Relaxed surfaces of BeZnCd2As8 (C222)

Miller indices refer to the conventional cell with roughly a = 4.4 Å, b = 11.3 Å, c = 10.6 Å. A slab's termination, or an adsorbate's site, needn't be the most stable one. Unless it was free, the lattice is the bulk crystal's, which may come from another functional.

A (001) slab (8 As, 1 Be, 2 Cd and 1 Zn atoms), relaxed in r2SCAN+rVV10 with the first 4 atoms held:
12
Lattice="4.4403 0 0 2.2201 5.6381 0 0 0 23.3522" pbc="T T F"
Be 0 0 10.876
As 1.547 1.024 12.336
As 5.114 4.614 12.336
Cd 3.33 2.819 13.35
As 3.816 1.02 7.284
As 2.844 4.618 7.284
Cd 1.11 2.819 8.242
As 2.914 1.048 9.546
As 3.746 4.59 9.546
As 0.503 1.12 14.63
As 6.158 4.519 14.63
Zn 2.22 0 15.809

A (131) slab (32 As, 4 Be, 8 Cd and 4 Zn atoms), relaxed in r2SCAN+rVV10 with the first 24 atoms held:
48
Lattice="8.7264 0 0 3.389 10.9548 0 0 0 24.0639" pbc="T T F"
As 2.756 3.753 9.959
As 4.415 9.074 10
Cd 9.954 9.962 10.6
As 4.13 0.239 10.686
Cd 8.26 4.81 10.688
As 5.739 5.846 10.744
As 6.767 8.893 10.669
As 5.037 3.529 10.783
As 0.274 0.114 11.148
As 2.055 5.732 11.164
Zn 2.202 1.721 11.336
Be 3.897 7.198 11.336
As 8.094 3.001 12.727
As 9.753 8.323 12.769
As 3.378 8.141 13.438
Cd 6.565 9.21 13.369
Cd 4.871 4.059 13.457
As 2.35 5.094 13.513
As 4.13 10.443 13.455
As 1.648 2.778 13.552
As 7.392 4.981 13.933
As 9.001 10.317 13.917
Zn 7.539 0.97 14.105
Be 9.234 6.447 14.105
As 6.156 4.429 7.106
As 7.77 9.667 7.178
As 10.125 9.577 7.588
As 8.47 4.276 7.689
Cd 1.214 0.343 8.334
As 7.361 0.741 8.294
As 3.759 0.776 8.286
As 5.514 6.418 8.318
Cd 2.927 6.096 8.384
As 9.026 6.424 8.403
Zn 5.6 2.523 8.554
Be 7.276 7.948 8.606
As 4.668 2.377 15.605
As 6.446 7.631 15.638
As 8.839 7.312 16.191
Cd 3.385 9.459 16.174
As 9.476 9.635 16.228
Zn 3.814 0.126 16.274
As 6.973 1.923 16.332
As 7.711 4.213 16.265
Be 5.823 5.516 16.314
Cd 1.655 4.542 16.353
As 4.136 4.266 17.115
As 5.756 9.384 17.218

A (113) slab (32 As, 4 Be, 8 Cd and 4 Zn atoms), relaxed in r2SCAN+rVV10 with the first 22 atoms held:
48
Lattice="6.0595 0 0 -1.1789 16.2911 0 0 0 24.1023" pbc="T T F"
Cd 2.216 3.684 10.128
As 4.54 5.104 10.249
As 0.856 13.113 10.182
As 2.013 9.572 10.277
As 5.639 1.45 10.441
As -0.386 9.189 10.604
As 3.226 1.201 10.653
Be 0 6.861 10.67
Zn 2.44 15.007 10.67
As 2.398 11.68 11.405
As -0.107 3.579 11.55
Cd 3.03 8.467 12.552
Cd 0.589 0.541 12.81
As 2.913 1.961 12.931
As 5.288 9.97 12.863
As 0.386 6.429 12.959
As 2.833 14.598 13.122
As 4.046 6.046 13.285
As 0.42 14.349 13.334
Be 4.433 3.718 13.351
Zn 0.813 11.863 13.351
As 0.771 8.536 14.086
As 2.545 16.233 7.025
As 0.18 8.245 7.26
As 3.611 12.586 7.552
As 1.278 4.511 7.751
As 4.926 4.354 7.941
As 1.2 12.322 7.882
Cd 0.312 15.313 7.974
Cd 3.938 7.369 8.147
Zn 4.364 1.975 8.157
Be 0.888 10.08 8.349
As 3.846 14.811 8.562
As 1.418 6.73 8.775
Cd 4.614 11.666 9.822
As 4.394 0.41 14.228
Be 2.487 0.803 15.308
Cd 1.361 5.503 15.372
Zn 4.785 9.028 15.505
As 2.522 3.012 15.616
As 3.706 6.813 15.594
Cd 3.845 13.777 15.696
As 0.169 15.151 15.669
As 4.862 3.265 15.847
As 0.943 11.635 15.842
As 4.861 11.186 16.635
As 5.257 5.425 16.836
As 1.566 13.673 17.014

A (130) slab (32 As, 4 Be, 8 Cd and 4 Zn atoms), relaxed in r2SCAN+rVV10 with the first 20 atoms held:
48
Lattice="8.7264 0 0 0 10.5724 0 0 0 25.1947" pbc="T T F"
Cd 6.565 2.474 10.405
Zn 2.202 5.286 10.405
As 0.274 3.686 10.645
As 3.378 1.46 10.752
As 8.094 6.886 11.412
As 2.35 9.112 11.622
Be 0.508 0 11.84
Cd 4.871 8.098 11.84
As 7.392 9.112 12.057
As 1.648 6.886 12.267
As 6.364 1.46 12.928
As 0.741 3.686 13.035
Cd 3.176 2.474 13.274
Zn 7.539 5.286 13.274
As 5.612 3.686 13.514
As 8.715 1.46 13.621
As 4.705 6.886 14.281
As 7.687 9.112 14.491
Be 5.845 0 14.709
Cd 1.482 8.098 14.709
As 7.418 3.494 6.808
As 4.362 1.282 7.169
As 3.649 3.561 7.645
Cd 1.054 3.263 7.807
As 6.662 1.437 7.851
Zn 5.823 4.862 7.984
As 2.756 6.793 8.484
As 5.771 9.178 8.856
Be 3.936 0.009 9.004
As 5.063 6.892 9.245
Cd 8.318 8.948 9.215
As 2.179 9.025 9.153
As 1.031 1.443 10.035
As 4.085 3.664 10.076
As 4.081 9.099 15.035
As 6.979 6.859 15.143
As 3.082 1.505 15.796
Cd 8.673 3.35 15.909
As 6.047 3.623 15.929
Zn 3.913 5.091 16.082
As 5.428 1.373 16.513
Be 2.635 10.113 16.74
As 2.288 3.479 16.976
Cd 6.967 8.72 17.252
As 0.86 8.946 17.433
As 4.4 8.949 17.569
As 1.444 6.729 17.826
As 3.784 6.688 18.057
